Relaxed structures: amorphous Mo55B40Al5

A learned potential made each cell by melting and quenching, and DFT then relaxed it at 0 K.

A cell of the glass, with its volume free (Al5B39Mo54), relaxed in r2SCAN:
98
Lattice="10.5394 0 0 0 10.5394 0 0 0 10.5394" pbc="T T T"
Al 7.861 0.179 0.114
B 5.075 3.439 0.134
Mo 7.233 4.689 0.283
B 9.066 6.081 0.301
Mo 0.921 6.381 0.381
Al 9.061 2.881 0.547
B 4.62 1.722 0.569
Mo 3.803 7.734 0.566
Mo 2.733 0.232 0.818
Mo 6.771 7.853 0.961
Al 0.169 9.838 1.133
B 1.433 4.368 1.344
Mo 3.234 3.027 1.511
Mo 6.474 2.22 1.649
Mo 5.144 5.395 1.603
B 8.798 5.09 1.803
B 8.485 9.28 1.827
Mo 0.744 2.144 1.916
B 4.424 9.506 1.886
B 4.665 0.797 2.066
Mo 9.409 7.247 2.117
Mo 9.015 0.944 2.468
Mo 2.229 8.511 2.601
Mo 2.712 5.803 2.698
B 0.841 6.84 2.693
B 1.505 0.111 2.761
Mo 6.513 10.151 2.786
B 4.129 4.044 3.079
B 5.931 3.992 3.106
B 7.682 8.212 3.055
B 2.531 1.508 3.228
Mo 10.495 4.839 3.198
Mo 5.17 7.76 3.232
Mo 7.201 5.915 3.285
Mo 8.183 3.441 3.414
Mo 10.255 9.23 3.555
B 7.16 1.457 3.77
B 10.291 2.585 3.808
Mo 4.944 2.193 3.946
Mo 3.675 10.255 3.901
Mo 2.163 3.468 4.287
B 7.115 8.75 4.512
Mo 0.838 0.878 4.689
B 6.494 3.98 4.739
Mo 4.743 5.273 4.66
Mo 8.737 7.205 4.943
Mo 0.89 6.968 4.983
B 1.778 9.15 4.952
B 2.96 1.546 5.088
Mo 8.659 0.616 5.156
B 2.615 5.538 5.196
Mo 3.564 7.696 5.211
B 9.889 5.252 5.26
B 4.518 0.994 5.788
Mo 5.724 9.722 5.806
Mo 9.77 3.118 5.85
B 7.983 9.032 5.992
Mo 6.755 2.154 6.063
Mo 10.363 9.239 6.201
B 5.628 4.151 6.254
Mo 7.737 4.963 6.28
Al 6.04 7.137 6.299
Mo 3.817 2.981 6.537
B 1.954 8.336 6.541
Mo 1.183 4.762 6.699
B 9.877 6.149 6.699
Mo 2.763 10.43 6.758
Mo 1.395 2.176 7.307
Al 3.712 5.739 7.318
B 9.652 1.432 7.353
Mo 8.435 7.512 7.644
B 0.675 0.05 7.813
Mo 8.091 10.434 7.779
Mo 5.394 0.744 7.913
Mo 0.768 7.265 8.006
Mo 3.919 8.344 7.997
B 10.092 2.972 8.257
B 2.647 3.974 8.28
B 10.144 9.32 8.375
Mo 7.935 2.834 8.473
Mo 5.568 3.872 8.453
B 7.37 5.263 8.566
B 1.697 5.427 8.801
B 1.937 0.643 8.928
Mo 9.626 5.175 8.892
Mo 6.546 8.701 8.878
B 3.491 10.344 9.04
Mo 3.527 2.148 9.303
Mo 5.46 6.463 9.339
B 2.643 6.903 9.307
Mo 10.241 0.911 9.552
B 7.777 6.608 9.695
Mo 1.685 9.034 9.685
B 5.918 2.063 9.843
Mo 1.04 3.458 9.854
Mo 9.282 8.314 10.087
Mo 3.33 4.953 10.268
Mo 5.321 10.338 10.501

A cell of the glass, with its volume free (Al5B41Mo56), relaxed in r2SCAN:
102
Lattice="10.6495 0 0 0 10.6495 0 0 0 10.6495" pbc="T T T"
B 9.59 7.908 0.028
B 7.925 0.295 0.144
Mo 5.69 0.822 0.156
B 1.393 3.385 0.251
Mo 8.283 5.992 0.269
B 0.611 9.798 0.368
Mo 0.113 1.353 0.461
Mo 2.967 7.189 0.701
B 2.163 9.266 0.743
Al 3.075 0.609 1.14
Mo 9.636 3.7 1.107
Mo 6.545 4.04 1.403
Mo 3.885 3.146 1.455
B 7.01 10.265 1.473
Mo 9.315 9.971 1.598
Mo 0.633 7.771 1.72
Mo 7.765 1.73 1.835
B 6.583 6.3 1.947
Mo 5.727 8.506 1.937
B 10.082 5.807 1.97
Mo 1.606 5.014 2.078
Mo 8.511 7.713 2.269
Mo 4.332 5.973 2.512
Mo 1.524 2.408 2.587
Mo 1.016 10.288 2.644
Mo 3.363 8.986 2.799
Mo 5.246 0.628 2.916
B 8.615 3.379 3.144
B 2.3 7.036 3.141
B 5.012 3.798 3.219
B 10.363 4.101 3.212
B 2.89 0.61 3.428
B 3.218 4.133 3.413
B 6.166 5.074 3.434
Mo 8.307 5.45 3.366
Mo 9.769 1.587 3.494
B 10.171 8.594 3.474
Mo 7.574 10.051 3.584
B 2.573 5.616 4.112
Mo 0.228 6.229 4.218
Mo 6.368 7.26 4.158
B 5.501 9.425 4.308
Mo 6.732 2.998 4.402
B 10.149 10.008 4.431
Mo 3.743 2.323 4.535
B 3.471 7.191 4.657
Mo 1.345 8.536 4.95
Mo 1.148 0.832 5.119
Al 1.329 3.642 5.063
Mo 4.666 5.033 5.169
Mo 9.361 4.047 5.293
Mo 8.958 8.09 5.305
Mo 3.525 10.13 5.326
B 6.954 9.211 5.45
B 10.095 2.115 5.724
Mo 8.627 0.345 5.79
Mo 5.83 0.62 5.801
B 9.429 6.093 6.054
B 3.12 8.104 6.3
B 4.794 3.022 6.376
B 3.12 3.893 6.379
Mo 2.246 6.014 6.368
Mo 5.282 8.089 6.391
Mo 7.227 5.868 6.461
B 0.177 7.172 6.522
B 6.17 3.97 6.709
Mo 7.99 2.661 6.931
B 1.773 0.052 7.032
Mo 10.526 9.527 7.119
Mo 3.062 1.821 7.194
B 2.045 8.969 7.383
B 7.048 0.696 7.571
Mo 7.534 9.143 7.586
Mo 0.02 1.651 7.797
B 0.588 6.117 7.937
B 8.719 0.543 7.979
Mo 4.365 4.781 8.035
Al 9.579 4.479 8.103
B 5.627 6.575 8.1
Mo 1.636 3.974 8.207
Al 4.723 10.414 8.158
Mo 5.742 2.337 8.425
Mo 9.294 7.214 8.36
Mo 3.57 7.687 8.461
B 2.132 6.078 8.735
B 5.763 8.185 8.754
Mo 6.992 4.698 8.865
B 7.146 7.015 8.876
B 7.322 0.155 9.201
Mo 1.958 10.557 9.241
B 1.418 2.094 9.494
Mo 1.041 8.041 9.487
Mo 9.622 9.992 9.528
Mo 8.403 2.18 9.704
Mo 3.583 2.312 9.701
B 10.627 3.174 9.679
B 5.221 4.013 10.161
Mo 0.317 5.624 10.284
Mo 3.115 4.924 10.392
Mo 5.495 6.434 10.448
Mo 7.334 8.735 10.38
Al 4.356 9.197 10.453

A cell of the glass, with its volume free (Al5B39Mo54), relaxed in r2SCAN:
98
Lattice="10.5108 0 0 0 10.5108 0 0 0 10.5108" pbc="T T T"
Mo 8.315 5.364 0.047
Mo 5.033 8.841 0.194
Mo 2.379 9.614 0.172
Mo 9.915 3.029 0.306
B 7.02 7.471 0.278
B 0.794 8.071 0.256
Mo 7.602 9.862 0.577
B 5.612 0.339 0.894
B 4.82 3.65 0.946
Mo 2.777 6.976 0.863
B 3.323 2.624 1.066
B 0.583 0.287 1.288
B 10.381 9.14 1.313
Mo 1.794 4.319 1.44
B 4.077 5.174 1.634
Mo 6.77 2.042 1.923
Mo 3.733 0.652 2.062
Mo 6.408 4.753 2.066
B 3.577 8.917 2.06
Mo 9.49 4.823 2.24
Mo 0.421 7.031 2.318
Mo 8.047 7.648 2.292
Mo 4.978 7.12 2.424
Mo 9.129 0.022 2.718
Mo 1.322 1.921 2.654
B 2.683 7.732 2.943
Mo 6.104 10.018 2.94
Mo 3.834 3.309 3.092
Mo 1.445 9.638 3.074
Al 9.483 2.545 3.417
B 1.002 4.162 3.419
B 5.297 1.642 3.591
Mo 2.827 5.698 3.604
B 6.909 6.26 3.553
B 6.03 3.253 3.794
B 8.984 6.302 3.751
B 6.272 7.99 4.034
B 7.804 8.994 4.008
Mo 3.959 8.925 4.411
Mo 7.882 4.29 4.536
B 1.703 7.576 4.471
Mo 9.947 8.365 4.457
Al 2.738 1.006 4.717
Mo 7.377 1.533 4.671
Mo 5.262 5.253 4.796
B 5.113 0.506 4.871
Mo 0.185 5.636 4.926
B 8.585 10.147 4.935
Mo 10.486 0.725 5.169
Mo 1.31 3.254 5.382
Mo 7.729 6.939 5.458
Mo 4.717 2.698 5.613
B 5.314 7.556 5.57
B 9.205 2.618 5.839
Mo 6.491 9.508 5.769
B 3.199 4.52 6.032
Mo 1.688 9.347 6.025
B 0.931 7.287 6.154
Mo 3.19 6.858 6.269
B 6.12 1.146 6.522
B 6.919 5.03 6.529
B 5.778 6.342 6.662
Mo 4.088 0.165 6.859
Mo 9.241 4.745 6.892
Mo 8.527 0.426 7.018
Mo 7.307 2.9 7.245
Mo 9.546 8.192 7.218
B 0.125 10.317 7.335
B 7.451 8.723 7.643
Mo 2.765 2.766 7.663
Mo 4.848 4.631 7.689
Mo 1.386 5.258 7.657
B 3.085 8.783 7.718
B 5.126 2.202 7.848
Mo 5.287 8.13 7.827
Mo 10.439 2.404 7.898
Al 1.986 0.264 8.281
Mo 7.41 6.417 8.292
Mo 6.238 0.071 8.545
Mo 1.187 7.885 8.523
B 9.79 6.231 8.586
Al 3.409 6.716 8.886
B 8.312 9.635 8.912
B 3.992 9.673 8.931
B 8.551 3.624 9.003
B 10.094 4.448 8.989
B 1.163 3.732 9.415
B 6.946 8.475 9.358
Mo 8.395 1.462 9.586
Mo 6.338 3.467 9.707
Mo 10.326 10.278 9.68
Mo 4.213 1.269 9.792
Mo 3.333 4.235 9.904
Mo 9.203 7.838 10.119
Al 0.596 5.864 10.328
B 6.433 1.349 10.391
Mo 1.664 1.777 10.425
Mo 5.418 5.978 10.373

A cell of the glass, with its volume free (Al5B41Mo56), relaxed in r2SCAN:
102
Lattice="10.6496 0 0 0 10.6496 0 0 0 10.6496" pbc="T T T"
Mo 6.263 9.698 0.035
Al 0.879 5.941 0.28
Mo 8.619 8.486 0.26
Mo 0.915 8.663 0.339
Mo 1.319 3.123 0.414
B 10.028 10.284 0.401
Mo 5.364 7.151 0.908
B 3.468 2.967 1.033
Mo 5.538 3.909 1.082
Mo 7.907 5.977 1.061
B 8.518 0 1.235
Mo 6.798 1.461 1.318
Mo 10.084 1.71 1.533
B 4.929 0.207 1.606
Mo 3.136 5.279 1.608
B 10.011 7.167 1.626
Mo 3.486 9.147 1.554
B 4.641 1.912 1.816
Mo 2.508 1.031 2.151
Al 8.165 3.474 2.259
Mo 10.52 4.732 2.279
B 8.513 7.654 2.486
Mo 6.995 9.481 2.533
B 3.79 7.144 2.619
Mo 1.478 7.325 2.625
Mo 9.844 9.43 2.591
B 6.918 7.208 2.695
B 1.446 9.611 2.737
B 1.065 2.888 2.985
Mo 3.626 3.24 3.347
Mo 5.627 5.569 3.273
B 1.789 4.586 3.399
B 9.994 7.134 3.428
Mo 8.252 1.017 3.591
Mo 5.065 0.582 3.768
Al 8.451 5.374 3.801
Al 6.168 3.1 3.858
Mo 5.238 8.262 3.941
Mo 0.544 0.799 4.045
B 2.865 1.235 4.422
Mo 9.784 3.066 4.532
Mo 3.215 6.084 4.508
Mo 2.884 9.491 4.555
Mo 0.475 5.726 4.815
B 9.144 9.853 4.763
Mo 7.967 7.637 4.868
Mo 0.371 8.703 4.979
B 6.527 1.595 5.243
Mo 2.063 3.29 5.347
B 6.841 5.418 5.339
B 5.59 6.643 5.356
Mo 7.027 10.132 5.554
B 8.154 1.75 5.776
B 4.843 9.621 5.815
B 1.973 7.31 5.889
Mo 4.714 4.634 6.037
Mo 4.347 1.473 6.142
B 6.021 8.274 6.132
B 0.359 2.214 6.197
Mo 1.672 0.447 6.345
Mo 8.893 5.283 6.418
B 9.145 8.837 6.378
B 0.275 4.047 6.531
Mo 6.971 3.496 6.587
Mo 9.688 0.303 6.662
B 3.448 9.947 6.791
Mo 4.04 7.612 6.863
Mo 0.032 7.073 7.023
B 3.382 3.371 7.192
B 8.559 7.399 7.153
Mo 2.242 5.384 7.258
Mo 6.514 6.495 7.438
Al 7.118 1.022 7.599
Mo 9.375 2.675 7.603
Mo 1.859 8.744 7.931
Mo 1.66 2.483 8.096
Mo 7.426 8.975 8.144
Mo 5.013 10.187 8.241
B 2.826 0.25 8.307
B 8.284 4.481 8.345
B 4.379 5.854 8.325
Mo 5.078 2.529 8.501
B 7.434 2.987 8.687
Mo 9.932 9.057 8.67
Mo 0.158 4.66 8.798
Mo 8.841 6.426 9.141
B 0.611 7.15 9.202
B 5.388 7.985 9.168
Mo 6.289 4.849 9.429
Mo 3.273 4.11 9.526
B 10.482 2.385 9.622
Mo 0.978 0.41 9.674
B 6.198 0.999 9.682
Mo 3.095 7.215 9.699
Mo 8.624 0.897 9.774
B 6.886 7.295 9.832
B 2.73 9.628 9.894
B 4.314 8.967 10.14
B 6.77 2.624 10.173
Mo 3.859 0.935 10.346
Mo 8.814 3.675 10.412
B 4.453 5.596 10.447

A cell of the glass, with its volume free (Al5B39Mo54), relaxed in r2SCAN:
98
Lattice="10.5132 0 0 0 10.5132 0 0 0 10.5132" pbc="T T T"
Mo 9.973 8.203 0.148
Mo 5.737 0.963 0.234
Mo 8.621 4.774 0.226
B 0.563 0.579 0.315
B 1.968 4.089 0.281
Mo 5.123 6.963 0.317
B 4.641 4.711 0.411
Mo 0.72 5.84 0.624
B 5.8 3.271 0.667
B 1.305 9.619 0.661
Mo 0.28 2.752 0.929
B 7.31 6.798 0.92
Mo 7.571 8.981 1.129
Mo 7.936 2.318 1.216
Al 4.797 9.362 1.203
Mo 3.602 2.895 1.525
Mo 3.113 5.665 1.656
Mo 6.391 5.007 1.911
Al 9.505 0.347 1.996
B 3.684 7.748 1.964
B 10.223 4.639 2.069
B 4.283 0.787 2.239
Mo 9.086 6.601 2.313
Mo 1.398 8.177 2.316
Mo 1.794 0.626 2.391
B 9.58 8.745 2.503
Mo 5.902 2.597 2.927
Mo 5.821 7.353 3.061
Mo 6.412 10.498 3.134
B 8.079 1.629 3.285
Mo 1.418 3.28 3.28
Mo 8.687 3.891 3.369
B 3.303 7.029 3.583
Mo 3.913 9.318 3.619
Mo 1.128 5.892 3.673
B 7.62 6.073 3.683
Mo 4.03 4.687 3.864
B 10.285 7.751 3.89
Mo 3.688 1.678 4.32
Mo 8.059 8.476 4.292
Mo 0.055 9.983 4.261
B 8.393 0.245 4.414
B 1.443 1.38 4.55
B 2.32 10.378 4.574
B 5.849 9.01 4.821
Mo 9.844 2.039 4.896
B 0.346 4.343 5.027
B 5.191 3.163 5.111
B 2.235 4.482 5.101
Mo 6.598 4.954 5.084
Mo 7.145 1.957 5.222
Mo 9.317 6.029 5.238
B 2.869 6.102 5.172
Mo 1.925 8.176 5.158
Mo 4.738 7.212 5.533
B 9.985 8.2 5.53
B 6.975 10.205 5.453
B 8.421 3.758 5.831
B 4.959 1.763 6.165
Mo 4.153 10.023 6.289
Mo 1.444 2.947 6.397
B 7.618 6.749 6.51
Mo 1.56 0.385 6.588
B 10.053 4.181 6.573
B 0.434 9.084 6.641
Mo 8.97 10.25 6.633
Mo 3.954 4.711 6.703
Mo 1.339 5.727 6.791
Al 6.228 3.385 7.093
B 6.185 5.993 7.128
Mo 6.699 8.671 7.066
Mo 9.191 2.247 7.456
Al 6.492 0.74 7.62
Mo 9.658 7.54 7.622
Mo 2.334 8.132 7.685
Mo 8.297 5.017 7.771
Mo 3.991 1.934 8.159
B 2.463 3.601 8.19
Al 4.682 7.072 8.202
B 2.931 10.366 8.306
B 8.647 9.139 8.742
Mo 0.305 4.354 8.816
Mo 1.047 1.749 8.921
Mo 0.569 9.681 8.896
B 0.868 6.763 9.002
Mo 4.883 9.478 9.076
Mo 5.822 4.838 9.159
Mo 7.361 7.211 9.187
Mo 7.105 2.678 9.327
Mo 2.924 5.507 9.292
B 9.636 6.218 9.42
B 7.113 9.698 9.356
B 9.362 2.822 9.697
Mo 8.907 0.588 9.836
B 2.848 2.933 9.842
B 4.609 2.821 10.02
Mo 2.592 8.049 10.336
Mo 2.904 0.588 10.511

A cell of the glass, with its volume free (Al5B41Mo56), relaxed in r2SCAN:
102
Lattice="10.6414 0 0 0 10.6414 0 0 0 10.6414" pbc="T T T"
B 2.738 8.279 0.167
B 4.024 1.102 0.375
Mo 9.651 1.179 0.363
Mo 10.111 6.409 0.626
B 5.975 8.887 0.67
B 7 3.011 0.791
Al 5.915 4.974 0.869
B 8.405 8.1 1.003
Mo 10.283 9.286 0.99
Mo 2.01 1.637 1.083
Mo 3.273 4.519 1.119
Mo 4.347 7.036 1.125
Mo 6.197 0.859 1.269
B 1.227 5.373 1.364
Mo 3.846 9.859 1.453
Al 0.284 3.534 1.921
Mo 8.219 5.113 1.935
Al 1.782 7.627 1.996
B 1.479 10.109 1.962
B 4.072 1.48 2.143
Mo 8.583 2.443 2.427
B 5.897 9.515 2.38
Mo 6.808 7.447 2.471
B 9.156 7.616 2.58
Mo 5.724 3.021 2.681
Mo 8.178 10.093 2.685
B 3.306 6.068 2.821
B 1.983 4.863 2.887
Mo 0.169 1.093 3.192
Mo 2.863 2.859 3.481
Mo 10.594 5.799 3.481
Mo 4.271 8.225 3.523
Mo 5.2 5.384 3.599
Mo 0.192 8.944 3.634
Mo 2.608 0.05 3.724
B 8.505 6.328 3.722
B 7.224 1.677 3.948
Mo 5.289 0.44 3.994
B 10.166 3.315 3.952
B 6.344 9.098 4.08
B 1.374 7.23 4.207
Mo 7.937 4.141 4.457
B 7.091 6.19 4.556
B 9.466 10.376 4.636
B 5.951 7.41 4.713
Mo 8.27 8.243 4.755
Mo 2.639 5.556 4.944
B 0.82 2.422 4.988
B 4.283 3.789 4.975
Mo 9.135 1.872 5.382
B 4.367 7.023 5.395
Mo 2.578 8.576 5.461
Mo 6.171 2.77 5.665
B 4.016 10.344 5.699
Mo 7.429 10.58 5.708
B 1.9 3.642 5.786
Mo 10.466 4.478 5.838
Mo 0.746 0.023 5.93
Mo 3.088 1.734 5.869
Al 8.507 6.108 6.223
Mo 0.202 7.382 6.158
B 9.618 9.429 6.225
Mo 5.739 5.517 6.422
Mo 5.461 8.799 6.436
B 7.446 1.62 7.158
Mo 5.177 1.09 7.327
Mo 0.67 2.418 7.321
Mo 3.776 3.733 7.289
Mo 3.379 6.947 7.384
Mo 8.151 3.819 7.495
Mo 2.932 9.893 7.642
Mo 1.59 5.072 7.731
Mo 8.225 8.358 7.694
Mo 9.298 0.54 7.932
B 5.906 3.445 7.996
B 7.038 10.5 8.003
B 7.299 5.929 8.143
B 6.03 7.208 8.092
B 1.108 0.376 8.194
B 1.166 7.192 8.191
B 10.205 4.086 8.296
Mo 9.717 6.182 8.643
Mo 0.021 9.01 8.626
B 6.384 8.867 8.691
Al 2.871 1.715 8.928
B 9.749 2.5 9.054
B 2.208 8.293 9.095
B 6.81 4.326 9.247
Mo 4.816 5.518 9.179
Mo 7.349 1.925 9.379
Mo 4.429 8.253 9.432
B 0.658 1.529 9.477
B 2.986 4.205 9.458
Mo 5.307 10.61 9.599
Mo 4.943 2.877 10.045
B 9.163 8.007 9.992
Mo 0.851 3.702 10.066
Mo 2.073 6.286 10.096
Mo 7.95 9.888 10.118
Mo 7.101 7.014 10.158
Mo 1.776 10.214 10.237
Mo 8.791 4.09 10.336
